Relaxed structures from a DFT study of Ni on Mo's site in free-standing monolayer 2H-MoS2

They can include metastable forms and reference structures, such as a clean host or a free molecule. Learned potentials proposed many of the starting structures, and made any amorphous part.

A slab (Mo35NiS72, charge -2), relaxed in r2SCAN+rVV10:
108
Lattice="19.0338 0 0 -9.5169 16.4837 0 0 0 19" pbc="T T F"
S 7.816 15.501 7.778
S 6.326 12.794 7.924
S 4.727 15.565 7.924
S 6.321 1.826 8.04
S 9.503 1.829 8.001
S 12.678 1.833 7.977
S 15.868 1.875 7.961
S -1.57 4.593 8.017
S 1.573 4.566 8.048
S 4.742 4.561 8.04
S 7.92 4.572 8.012
S 11.102 4.581 7.996
S 14.285 4.596 7.999
S -3.165 7.333 8.006
S -0.001 7.322 8.024
S 3.163 7.318 8.015
S 6.336 7.315 8.002
S 9.519 7.324 7.996
S 12.696 7.33 7.999
S -4.748 10.076 8.006
S -1.587 10.072 8.007
S 1.575 10.065 7.996
S 4.745 10.062 7.979
S 7.927 10.063 7.977
S 11.123 10.072 7.999
S -6.324 12.827 8.017
S -3.176 12.822 8.024
S -0.012 12.815 7.996
S 3.15 12.808 7.965
S 9.558 12.804 7.961
S -4.776 15.562 8.048
S -1.597 15.564 8.015
S 1.57 15.561 7.979
S 3.136 1.811 8.113
S -0.023 1.694 8.244
S -8.061 15.616 8.245
Mo 15.852 0.019 9.427
Mo 7.943 13.718 9.427
Mo 11.1 2.744 9.544
Mo 14.267 2.744 9.532
Mo 7.927 8.24 9.544
Mo 3.167 10.988 9.537
Mo 6.329 10.99 9.52
Mo 9.51 10.983 9.532
Mo 1.583 13.731 9.537
Mo 4.755 13.734 9.485
Mo 3.165 16.469 9.52
Mo 4.756 2.746 9.616
Mo 7.929 2.743 9.57
Mo 17.369 2.802 9.594
Mo -3.162 5.512 9.567
Mo -0.001 5.507 9.598
Mo 3.167 5.507 9.59
Mo 6.34 5.495 9.57
Mo 9.517 5.494 9.553
Mo 12.691 5.497 9.551
Mo -4.753 8.245 9.56
Mo -1.587 8.25 9.569
Mo 4.755 8.247 9.554
Mo 11.106 8.242 9.551
Mo 1.585 8.25 9.568
Mo -6.324 10.989 9.567
Mo -3.166 10.984 9.569
Mo 0 10.989 9.557
Mo 11.111 13.641 9.594
Mo -4.748 13.729 9.598
Mo -1.579 13.73 9.568
Mo -3.164 16.472 9.59
Mo 0.003 16.477 9.554
Mo 1.577 2.816 9.67
Mo -6.289 16.441 9.67
Ni 0.494 0.285 9.847
S 8.168 15.705 10.79
S 6.368 12.862 11.031
S 4.806 15.567 11.03
S 6.363 1.827 11.144
S 9.529 1.826 11.109
S 12.689 1.814 11.084
S 15.83 1.781 11.077
S 4.764 4.597 11.144
S 7.937 4.582 11.117
S 11.107 4.574 11.102
S 14.273 4.57 11.1
S -3.176 7.336 11.122
S 6.346 7.339 11.109
S 9.515 7.331 11.102
S 12.688 7.325 11.108
S -0.002 7.351 11.133
S 3.178 7.353 11.126
S -4.752 10.065 11.122
S -1.578 10.078 11.123
S 1.594 10.088 11.111
S 4.76 10.094 11.094
S 7.916 10.081 11.084
S 11.095 10.075 11.1
S -3.152 12.806 11.133
S 0.017 12.819 11.111
S 3.191 12.831 11.075
S 9.457 12.818 11.077
S -1.56 15.559 11.126
S 1.605 15.559 11.094
S 3.186 1.839 11.196
S -0.004 1.922 11.222
S -1.607 4.608 11.162
S 1.59 4.648 11.185
S -6.33 12.788 11.162
S -7.854 15.519 11.222
S -4.696 15.536 11.185

A slab (Mo35NiS72, charge -2, net moment 2 μB), relaxed in r2SCAN+rVV10:
108
Lattice="19.0338 0 0 -9.5169 16.4837 0 0 0 19" pbc="T T F"
S 7.766 15.462 7.794
S 6.295 12.767 7.919
S 4.687 15.537 7.919
S 6.338 1.831 8.029
S 9.515 1.829 7.996
S 12.695 1.828 7.97
S 15.911 1.839 7.972
S -1.559 4.604 8.006
S 1.592 4.589 8.035
S 4.756 4.575 8.029
S 7.931 4.575 8.004
S 11.112 4.577 7.988
S 14.295 4.58 7.987
S -3.165 7.333 7.996
S 0.002 7.332 8.011
S 3.166 7.326 8.004
S 6.341 7.319 7.995
S 9.524 7.323 7.987
S 12.7 7.325 7.988
S -4.754 10.079 7.995
S -1.593 10.075 7.997
S 1.568 10.066 7.989
S 4.735 10.054 7.971
S 7.926 10.062 7.968
S 11.119 10.074 7.986
S -6.333 12.837 8.006
S -3.18 12.826 8.012
S -0.021 12.814 7.989
S 3.131 12.796 7.957
S 9.547 12.814 7.956
S -4.77 15.573 8.034
S -1.599 15.566 8.006
S 1.559 15.558 7.975
S 3.169 1.834 8.083
S 0.016 1.76 8.194
S -8.052 15.634 8.21
Mo 7.899 13.694 9.429
Mo 6.314 16.42 9.424
Mo 11.115 2.741 9.538
Mo 14.29 2.731 9.522
Mo 9.527 5.494 9.546
Mo 12.702 5.491 9.541
Mo -4.755 8.246 9.548
Mo 4.754 8.246 9.548
Mo 7.933 8.242 9.536
Mo 11.111 8.241 9.54
Mo 3.157 10.982 9.532
Mo 6.318 10.974 9.513
Mo 9.51 10.986 9.52
Mo 1.572 13.726 9.532
Mo 4.727 13.713 9.486
Mo 0 16.477 9.549
Mo 3.155 16.467 9.516
Mo 7.942 2.746 9.563
Mo -1.595 2.819 9.589
Mo 1.622 2.831 9.646
Mo 4.774 2.758 9.601
Mo -3.162 5.507 9.554
Mo 0.008 5.523 9.585
Mo 3.177 5.521 9.582
Mo 6.352 5.5 9.563
Mo -1.587 8.253 9.558
Mo 1.584 8.254 9.56
Mo -6.332 10.994 9.553
Mo -3.172 10.988 9.558
Mo -0.008 10.989 9.55
Mo -4.753 13.736 9.582
Mo -1.586 13.733 9.56
Mo 11.107 13.673 9.578
Mo -6.284 16.477 9.642
Mo -3.162 16.476 9.581
Ni 0.492 0.325 9.787
S 8.04 15.618 10.83
S 15.876 1.756 11.05
S 6.338 12.831 11.035
S 4.771 15.543 11.037
S 6.373 1.833 11.135
S 9.539 1.827 11.104
S 12.708 1.814 11.079
S -1.593 4.623 11.147
S 4.776 4.604 11.136
S 7.948 4.585 11.111
S 11.118 4.573 11.094
S 14.285 4.556 11.09
S -3.177 7.335 11.109
S 6.353 7.342 11.103
S 9.523 7.331 11.093
S 12.692 7.322 11.097
S -0.002 7.358 11.125
S 3.179 7.357 11.122
S -4.759 10.07 11.109
S -1.587 10.079 11.114
S 1.584 10.087 11.106
S 4.752 10.085 11.091
S 7.92 10.081 11.076
S 11.093 10.078 11.089
S -6.34 12.802 11.14
S -3.162 12.811 11.122
S 0.004 12.818 11.106
S 3.17 12.818 11.076
S 9.459 12.826 11.061
S -1.567 15.561 11.12
S 1.594 15.556 11.09
S 0.018 1.937 11.206
S 3.209 1.853 11.179
S 1.602 4.656 11.172
S -7.887 15.547 11.187
S -4.712 15.549 11.167

A slab (Mo35NiS72, charge -2, net moment 2 μB), relaxed in r2SCAN+rVV10:
108
Lattice="19.0338 0 0 -9.5169 16.4837 0 0 0 19" pbc="T T F"
S 0.016 1.916 7.8
S 3.211 1.853 7.821
S 1.6 4.646 7.827
S -7.863 15.543 7.805
S -4.699 15.547 7.829
S 6.375 1.833 7.863
S 9.538 1.829 7.894
S 12.702 1.815 7.918
S 15.863 1.765 7.943
S -1.594 4.61 7.854
S 4.776 4.604 7.863
S 7.947 4.587 7.887
S 11.116 4.576 7.903
S 14.281 4.56 7.907
S -3.177 7.331 7.887
S 6.353 7.344 7.894
S 9.522 7.336 7.903
S 12.691 7.325 7.899
S -0.003 7.351 7.873
S 3.178 7.353 7.876
S -4.757 10.068 7.888
S -1.586 10.075 7.883
S 1.584 10.083 7.89
S 4.752 10.085 7.905
S 7.922 10.088 7.919
S 11.091 10.084 7.908
S -6.329 12.8 7.856
S -3.156 12.808 7.874
S 0.006 12.815 7.89
S 3.169 12.818 7.919
S 9.46 12.844 7.94
S -1.562 15.56 7.876
S 1.593 15.556 7.905
S 6.334 12.835 7.96
S 4.767 15.548 7.96
S 8.032 15.623 8.166
Ni 0.516 0.308 9.214
Mo 7.942 2.748 9.434
Mo -1.611 2.803 9.413
Mo 1.619 2.824 9.355
Mo 4.776 2.757 9.398
Mo -3.161 5.504 9.443
Mo 0.007 5.514 9.414
Mo 3.176 5.516 9.417
Mo 6.352 5.502 9.435
Mo -4.754 8.244 9.449
Mo -1.587 8.248 9.438
Mo 1.584 8.25 9.437
Mo 4.754 8.246 9.449
Mo -6.331 10.994 9.444
Mo -3.169 10.985 9.439
Mo -0.007 10.986 9.446
Mo -4.744 13.734 9.415
Mo -1.582 13.731 9.437
Mo 11.126 13.682 9.416
Mo -6.269 16.474 9.356
Mo -3.155 16.476 9.417
Mo 0.001 16.477 9.448
Mo 11.111 2.744 9.46
Mo 14.282 2.734 9.475
Mo 9.525 5.498 9.451
Mo 12.699 5.495 9.456
Mo 7.933 8.247 9.46
Mo 11.109 8.247 9.456
Mo 3.156 10.982 9.464
Mo 6.319 10.977 9.482
Mo 9.509 10.995 9.476
Mo 1.572 13.725 9.464
Mo 4.724 13.715 9.51
Mo 3.151 16.467 9.481
Mo 7.883 13.713 9.569
Mo 6.306 16.44 9.57
S 0.012 1.738 10.801
S -8.022 15.629 10.797
S 3.172 1.832 10.916
S 6.34 1.831 10.969
S 9.513 1.83 11.002
S 12.688 1.829 11.027
S 15.896 1.846 11.031
S -1.561 4.594 10.99
S 1.591 4.583 10.964
S 4.756 4.575 10.969
S 7.93 4.577 10.993
S 11.11 4.581 11.009
S 14.291 4.584 11.01
S -3.165 7.33 11.001
S 0.001 7.327 10.986
S 3.166 7.323 10.992
S 6.342 7.322 11.002
S 9.523 7.328 11.01
S 12.698 7.329 11.008
S -4.752 10.078 11.002
S -1.591 10.071 11
S 1.568 10.063 11.008
S 4.735 10.054 11.024
S 7.928 10.069 11.028
S 11.117 10.08 11.01
S -6.325 12.835 10.991
S -3.174 12.822 10.985
S -0.019 12.811 11.008
S 3.13 12.796 11.039
S 9.547 12.832 11.035
S -4.758 15.571 10.965
S -1.594 15.564 10.992
S 1.559 15.557 11.023
S 6.288 12.768 11.077
S 4.685 15.541 11.077
S 7.761 15.467 11.2

A slab (Mo35NiS72, charge -2, net moment 4 μB), relaxed in r2SCAN+rVV10:
108
Lattice="19.0338 0 0 -9.5169 16.4837 0 0 0 19" pbc="T T F"
S 3.197 1.845 7.945
S 6.358 1.829 7.948
S 9.523 1.829 7.946
S 12.695 1.824 7.946
S -1.573 4.579 7.941
S 1.593 4.593 7.934
S 4.763 4.591 7.948
S 7.936 4.582 7.948
S 11.11 4.578 7.947
S 14.286 4.571 7.948
S -3.17 7.325 7.945
S -0.001 7.329 7.946
S 3.168 7.332 7.943
S 6.345 7.333 7.947
S 9.52 7.332 7.948
S 12.693 7.328 7.947
S -4.758 10.076 7.945
S -1.59 10.071 7.943
S 1.575 10.069 7.943
S 4.743 10.067 7.943
S 7.927 10.082 7.947
S 11.102 10.085 7.948
S -6.338 12.831 7.941
S -3.17 12.818 7.945
S -0.009 12.813 7.942
S 3.148 12.806 7.941
S 6.305 12.797 7.938
S 4.719 15.545 7.937
S -4.742 15.566 7.933
S -1.582 15.561 7.942
S 1.573 15.558 7.942
S 0.03 1.788 7.996
S 15.884 1.813 7.955
S 9.512 12.847 7.955
S 7.863 15.528 7.95
S -7.949 15.612 7.992
Mo 3.24 0.034 9.5
Mo 7.941 2.747 9.501
Mo 11.11 2.744 9.5
Mo 14.284 2.737 9.5
Mo -1.573 2.765 9.5
Mo 1.65 2.787 9.5
Mo 4.776 2.757 9.501
Mo -3.162 5.495 9.5
Mo 0.007 5.499 9.501
Mo 3.167 5.512 9.501
Mo 6.35 5.503 9.501
Mo 9.523 5.498 9.501
Mo 12.697 5.494 9.5
Mo -4.756 8.243 9.501
Mo -1.587 8.244 9.501
Mo 1.583 8.245 9.501
Mo 4.751 8.243 9.501
Mo 7.931 8.249 9.501
Mo 11.107 8.248 9.501
Mo -6.339 10.997 9.501
Mo -3.171 10.987 9.501
Mo -0.008 10.985 9.501
Mo 3.156 10.981 9.501
Mo 6.322 10.978 9.501
Mo 9.512 11.001 9.501
Mo -7.909 13.738 9.5
Mo -4.75 13.74 9.5
Mo -1.585 13.732 9.5
Mo 1.571 13.726 9.5
Mo 4.724 13.716 9.5
Mo 7.873 13.701 9.5
Mo 6.286 16.449 9.5
Ni 9.372 16.395 9.501
Mo -3.159 16.47 9.5
Mo -0.002 16.477 9.5
Mo 3.152 16.47 9.5
S 0.029 1.79 11.005
S 15.884 1.812 11.045
S 9.512 12.847 11.046
S 7.863 15.528 11.05
S -7.95 15.614 11.005
S 3.197 1.845 11.056
S 6.358 1.829 11.053
S 9.523 1.829 11.054
S 12.695 1.824 11.054
S -1.573 4.578 11.06
S 1.593 4.592 11.067
S 4.763 4.591 11.053
S 7.936 4.582 11.054
S 11.11 4.578 11.054
S 14.286 4.571 11.052
S -3.17 7.324 11.056
S -0.001 7.328 11.056
S 3.168 7.332 11.06
S 6.345 7.333 11.055
S 9.52 7.332 11.054
S 12.693 7.327 11.054
S -4.758 10.076 11.056
S -1.59 10.071 11.058
S 1.575 10.07 11.059
S 4.743 10.067 11.059
S 7.927 10.082 11.055
S 11.102 10.085 11.053
S -6.339 12.832 11.059
S -3.171 12.818 11.055
S -0.009 12.813 11.058
S 3.148 12.807 11.06
S 6.305 12.798 11.063
S 4.719 15.545 11.063
S -4.742 15.566 11.067
S -1.583 15.561 11.059
S 1.573 15.558 11.058

A slab (Mo35NiS72, charge -2), relaxed in r2SCAN+rVV10:
108
Lattice="19.0338 0 0 -9.5169 16.4837 0 0 0 19" pbc="T T F"
S 6.368 1.839 7.946
S 9.532 1.832 7.946
S 12.7 1.825 7.945
S -1.574 4.598 7.934
S 1.606 4.628 7.932
S 4.777 4.595 7.946
S 7.947 4.587 7.947
S 11.118 4.581 7.947
S 14.29 4.568 7.948
S -3.171 7.327 7.943
S -0.002 7.339 7.941
S 3.175 7.34 7.941
S 6.353 7.338 7.947
S 9.527 7.337 7.947
S 12.696 7.329 7.945
S -4.756 10.073 7.943
S -1.591 10.07 7.94
S 1.571 10.069 7.94
S 4.739 10.065 7.941
S 7.93 10.085 7.946
S 11.102 10.09 7.948
S -6.323 12.821 7.935
S -3.162 12.812 7.941
S -0.011 12.809 7.94
S 3.135 12.798 7.936
S 6.289 12.785 7.945
S 4.7 15.536 7.945
S 7.795 15.488 7.94
S -4.707 15.56 7.932
S -1.573 15.562 7.941
S 1.569 15.554 7.94
S 0.032 1.843 8.004
S 15.89 1.792 7.961
S 3.208 1.851 7.951
S 9.497 12.862 7.961
S -7.907 15.589 8.005
Ni 0.636 0.368 9.496
Mo 11.117 2.747 9.5
Mo 14.29 2.732 9.5
Mo -1.584 2.792 9.499
Mo 1.628 2.838 9.499
Mo 4.79 2.765 9.501
Mo 7.951 2.753 9.501
Mo -3.16 5.5 9.499
Mo 0.009 5.519 9.5
Mo 3.186 5.521 9.5
Mo 6.36 5.508 9.501
Mo 9.532 5.503 9.501
Mo 12.704 5.495 9.5
Mo -4.753 8.244 9.499
Mo -1.588 8.246 9.499
Mo 1.582 8.248 9.5
Mo 4.755 8.245 9.501
Mo 7.938 8.253 9.501
Mo 11.112 8.253 9.5
Mo -6.333 10.996 9.5
Mo -3.169 10.985 9.499
Mo -0.011 10.982 9.5
Mo 3.148 10.977 9.5
Mo 6.314 10.966 9.501
Mo 9.511 11.007 9.501
Mo -7.892 13.714 9.5
Mo -4.733 13.732 9.5
Mo -1.583 13.729 9.5
Mo 1.564 13.721 9.5
Mo 4.7 13.702 9.501
Mo 7.849 13.718 9.503
Mo 6.289 16.419 9.503
Mo -6.246 16.474 9.499
Mo -3.142 16.482 9.5
Mo 0.001 16.478 9.5
Mo 3.138 16.468 9.501
S 0.031 1.839 10.991
S 15.89 1.794 11.04
S 3.207 1.851 11.048
S 9.499 12.861 11.042
S -7.91 15.591 10.991
S 6.368 1.838 11.055
S 9.532 1.832 11.055
S 12.7 1.825 11.055
S -1.574 4.598 11.065
S 1.605 4.627 11.068
S 4.777 4.595 11.056
S 7.947 4.587 11.054
S 11.118 4.581 11.054
S 14.291 4.569 11.052
S -3.171 7.328 11.056
S -0.002 7.339 11.058
S 3.174 7.34 11.06
S 6.353 7.338 11.055
S 9.527 7.336 11.054
S 12.696 7.329 11.054
S -4.756 10.073 11.056
S -1.591 10.07 11.059
S 1.571 10.069 11.06
S 4.738 10.064 11.061
S 7.93 10.085 11.056
S 11.103 10.09 11.053
S -6.323 12.821 11.065
S -3.162 12.812 11.058
S -0.012 12.809 11.059
S 3.133 12.798 11.065
S 6.287 12.784 11.059
S 4.698 15.536 11.058
S 7.791 15.486 11.068
S -4.708 15.56 11.068
S -1.573 15.562 11.059
S 1.569 15.554 11.06

A slab (Mo35NiS72, charge -2), relaxed in HSE06:
108
Lattice="18.902 0 0 -9.451 16.3696 0 0 0 19" pbc="T T F"
S 7.768 15.397 7.802
S 6.286 12.708 7.941
S 4.698 15.459 7.941
S 6.276 1.813 8.048
S 9.436 1.816 8.012
S 12.588 1.821 7.989
S 15.751 1.863 7.973
S 4.708 4.528 8.048
S 7.863 4.54 8.022
S 11.023 4.549 8.005
S -1.563 4.564 8.023
S 14.183 4.566 8.008
S -3.143 7.284 8.013
S 0 7.274 8.031
S 3.142 7.269 8.024
S 6.291 7.263 8.012
S 9.451 7.271 8.005
S 12.607 7.278 8.007
S -4.714 10.005 8.013
S -1.574 10.004 8.015
S 1.567 9.998 8.007
S 4.713 9.994 7.992
S 7.871 9.991 7.989
S 11.046 9.999 8.008
S -6.28 12.734 8.023
S -3.152 12.732 8.031
S -0.009 12.727 8.007
S 3.133 12.722 7.979
S 9.489 12.709 7.973
S -1.584 15.456 8.024
S 1.561 15.454 7.992
S 3.112 1.797 8.119
S 1.563 4.541 8.054
S -4.737 15.452 8.054
S -0.02 1.697 8.238
S -7.991 15.504 8.238
Mo 15.741 0.027 9.437
Mo 7.894 13.618 9.437
Mo 11.02 2.726 9.546
Mo 14.164 2.729 9.535
Mo 7.871 8.18 9.546
Mo 3.146 10.913 9.541
Mo 6.287 10.913 9.525
Mo 9.446 10.902 9.535
Mo 1.573 13.638 9.541
Mo 4.725 13.641 9.494
Mo 3.143 16.357 9.525
Mo 4.721 2.726 9.616
Mo 7.872 2.723 9.572
Mo 17.246 2.784 9.593
Mo -3.143 5.477 9.566
Mo -0.001 5.472 9.595
Mo 3.145 5.47 9.591
Mo 6.295 5.455 9.572
Mo 9.449 5.455 9.555
Mo 12.601 5.46 9.551
Mo -4.72 8.188 9.559
Mo -1.576 8.194 9.568
Mo 1.574 8.194 9.569
Mo 4.722 8.19 9.556
Mo 11.029 8.182 9.552
Mo -6.279 10.909 9.566
Mo -3.143 10.908 9.568
Mo 0.002 10.914 9.559
Mo 11.034 13.543 9.593
Mo -4.713 13.633 9.595
Mo -1.567 13.635 9.569
Mo -3.141 16.358 9.591
Mo 0.003 16.364 9.557
Mo 1.561 2.8 9.663
Mo -6.246 16.321 9.663
Ni 0.487 0.281 9.828
S 8.109 15.595 10.804
S 6.327 12.77 11.03
S 4.772 15.463 11.03
S 6.316 1.814 11.137
S 9.461 1.814 11.104
S 12.598 1.804 11.08
S 15.715 1.773 11.072
S 7.88 4.55 11.111
S 11.028 4.543 11.096
S 14.172 4.543 11.093
S 4.729 4.563 11.137
S -3.154 7.287 11.114
S -0.003 7.301 11.124
S 3.155 7.302 11.119
S 6.301 7.286 11.104
S 9.449 7.279 11.096
S 12.6 7.274 11.1
S -4.717 9.995 11.114
S -1.567 10.008 11.115
S 1.583 10.019 11.105
S 4.728 10.023 11.09
S 7.862 10.008 11.08
S 11.02 10.002 11.093
S -3.13 12.717 11.124
S 0.017 12.731 11.105
S 3.171 12.743 11.072
S 9.393 12.722 11.072
S -1.549 15.451 11.119
S 1.593 15.452 11.09
S 3.158 1.823 11.183
S -0.012 1.907 11.198
S -1.598 4.579 11.151
S 1.577 4.618 11.175
S -6.284 12.696 11.151
S -7.806 15.405 11.198
S -4.664 15.426 11.175

A slab (Mo35NiS72, charge -2, net moment 2 μB), relaxed in HSE06:
108
Lattice="18.902 0 0 -9.451 16.3696 0 0 0 19" pbc="T T F"
S 7.714 15.352 7.819
S 6.253 12.676 7.928
S 4.656 15.426 7.929
S 6.298 1.819 8.027
S 9.452 1.816 7.997
S 12.61 1.815 7.976
S 15.804 1.818 7.982
S 4.726 4.546 8.026
S 7.878 4.543 8.004
S 11.037 4.544 7.99
S 14.198 4.546 7.99
S -1.548 4.579 8.004
S 1.585 4.567 8.029
S -3.143 7.285 7.997
S 0.003 7.286 8.01
S 3.146 7.279 8.003
S 6.299 7.268 7.995
S 9.459 7.27 7.989
S 12.613 7.272 7.99
S -4.72 10.01 7.995
S -1.581 10.008 7.997
S 1.558 9.999 7.99
S 4.703 9.985 7.974
S 7.871 9.989 7.973
S 11.043 10 7.989
S -6.294 12.747 8.006
S -3.159 12.738 8.012
S -0.019 12.727 7.99
S 3.112 12.708 7.962
S 9.478 12.717 7.962
S -4.734 15.466 8.029
S -1.585 15.458 8.006
S 1.551 15.451 7.979
S 3.152 1.824 8.076
S 0.023 1.77 8.174
S -7.992 15.528 8.192
Mo 7.848 13.584 9.437
Mo 6.269 16.297 9.431
Mo 11.04 2.722 9.533
Mo 14.193 2.712 9.52
Mo -3.14 5.472 9.547
Mo 9.463 5.454 9.539
Mo 12.616 5.451 9.535
Mo -4.721 8.189 9.541
Mo 4.723 8.189 9.541
Mo 7.879 8.181 9.53
Mo 11.035 8.18 9.534
Mo -6.288 10.916 9.545
Mo -3.15 10.913 9.55
Mo -0.007 10.915 9.543
Mo 3.136 10.906 9.527
Mo 6.274 10.894 9.51
Mo 9.446 10.903 9.517
Mo 1.562 13.631 9.528
Mo 4.694 13.617 9.487
Mo 0 16.364 9.542
Mo 3.134 16.354 9.514
Mo 4.744 2.74 9.588
Mo 7.89 2.727 9.555
Mo -1.577 2.81 9.581
Mo 1.618 2.819 9.629
Mo 0.01 5.49 9.574
Mo 3.158 5.487 9.571
Mo 6.31 5.462 9.554
Mo -1.576 8.198 9.55
Mo 1.575 8.199 9.552
Mo -4.721 13.643 9.571
Mo -1.575 13.639 9.552
Mo 11.023 13.577 9.569
Mo -6.239 16.366 9.623
Mo -3.139 16.363 9.57
Ni 0.464 0.319 9.76
S 7.954 15.488 10.854
S 15.772 1.743 11.036
S 6.291 12.731 11.03
S 4.731 15.432 11.032
S 6.329 1.82 11.116
S 9.473 1.815 11.089
S 12.622 1.802 11.068
S 11.043 4.541 11.08
S 14.189 4.526 11.077
S -1.579 4.6 11.131
S 4.743 4.572 11.117
S 7.894 4.552 11.095
S -3.154 7.287 11.094
S 0 7.31 11.108
S 3.158 7.307 11.105
S 6.309 7.289 11.088
S 9.458 7.278 11.08
S 12.607 7.27 11.083
S -4.725 10.001 11.094
S -1.576 10.011 11.098
S 1.573 10.017 11.091
S 4.719 10.012 11.078
S 7.866 10.006 11.064
S 11.02 10.004 11.075
S -6.298 12.715 11.12
S -3.143 12.724 11.104
S 0.003 12.73 11.091
S 3.147 12.727 11.066
S 9.397 12.726 11.053
S -4.682 15.443 11.146
S 1.582 15.449 11.078
S -1.557 15.454 11.104
S 3.188 1.839 11.153
S 0.021 1.931 11.181
S 1.594 4.627 11.152
S -7.843 15.444 11.157

A slab (Mo35NiS72, charge -2, net moment 4 μB), relaxed in HSE06:
108
Lattice="18.902 0 0 -9.451 16.3696 0 0 0 19" pbc="T T F"
S -1.562 4.554 7.948
S 1.587 4.562 7.943
S 3.148 7.282 7.949
S -1.577 10.002 7.95
S 1.565 9.999 7.949
S 4.71 9.995 7.95
S -6.287 12.738 7.948
S -0.008 12.724 7.949
S 3.124 12.716 7.948
S 6.256 12.704 7.945
S 4.68 15.434 7.945
S -4.707 15.461 7.944
S -1.57 15.454 7.949
S 0.027 1.797 7.992
S 3.179 1.834 7.953
S 6.318 1.818 7.954
S 9.46 1.817 7.953
S 12.609 1.812 7.954
S 15.779 1.799 7.967
S 11.036 4.547 7.954
S 14.188 4.54 7.956
S 4.734 4.561 7.954
S 7.885 4.551 7.954
S -3.146 7.276 7.952
S 0.001 7.279 7.952
S 6.305 7.283 7.953
S 9.457 7.282 7.954
S 12.606 7.277 7.954
S -4.723 10.006 7.952
S 7.875 10.013 7.954
S 11.027 10.016 7.955
S -3.146 12.73 7.952
S 9.448 12.764 7.966
S 7.79 15.409 7.953
S -7.88 15.492 7.991
S 1.561 15.45 7.95
Mo 3.217 0.038 9.5
Mo 4.748 2.74 9.499
Mo 7.89 2.731 9.499
Mo 11.036 2.726 9.5
Mo 14.187 2.719 9.5
Mo -1.556 2.757 9.501
Mo 1.642 2.766 9.501
Mo -3.14 5.46 9.5
Mo 0.008 5.465 9.5
Mo 3.15 5.476 9.499
Mo 6.31 5.466 9.499
Mo 9.46 5.461 9.499
Mo 12.611 5.456 9.5
Mo -4.721 8.187 9.499
Mo -1.574 8.188 9.5
Mo 1.574 8.188 9.499
Mo 4.721 8.185 9.499
Mo 7.879 8.193 9.499
Mo 11.032 8.192 9.499
Mo -6.292 10.919 9.5
Mo -3.146 10.911 9.499
Mo -0.006 10.909 9.499
Mo 3.134 10.903 9.5
Mo 6.278 10.899 9.5
Mo 9.449 10.926 9.5
Mo -7.841 13.643 9.5
Mo -4.714 13.643 9.5
Mo -1.572 13.637 9.5
Mo 1.559 13.631 9.5
Mo 4.686 13.618 9.5
Mo 7.808 13.604 9.501
Mo 6.236 16.328 9.501
Ni 9.333 16.302 9.504
Mo -3.133 16.359 9.499
Mo -0.001 16.364 9.5
Mo 3.128 16.356 9.5
S 0.027 1.8 11.012
S 3.18 1.835 11.047
S 6.318 1.818 11.044
S 9.46 1.818 11.045
S 12.609 1.812 11.046
S 15.779 1.799 11.034
S 11.035 4.547 11.045
S 14.188 4.54 11.044
S 4.734 4.561 11.044
S 7.884 4.551 11.044
S -3.147 7.276 11.047
S 0.001 7.279 11.047
S 3.149 7.282 11.05
S 6.305 7.282 11.045
S 9.457 7.282 11.044
S 12.606 7.277 11.045
S -4.722 10.006 11.047
S -1.577 10.002 11.049
S 1.565 9.999 11.05
S 4.71 9.995 11.049
S 7.875 10.012 11.045
S 11.027 10.016 11.044
S -3.146 12.73 11.047
S -0.008 12.724 11.05
S 9.448 12.763 11.034
S -7.879 15.492 11.01
S 1.56 15.45 11.05
S -1.562 4.555 11.052
S 1.587 4.563 11.057
S -6.287 12.738 11.052
S 3.123 12.715 11.052
S 6.256 12.703 11.055
S 4.679 15.434 11.056
S 7.789 15.409 11.051
S -4.706 15.461 11.056
S -1.57 15.454 11.05
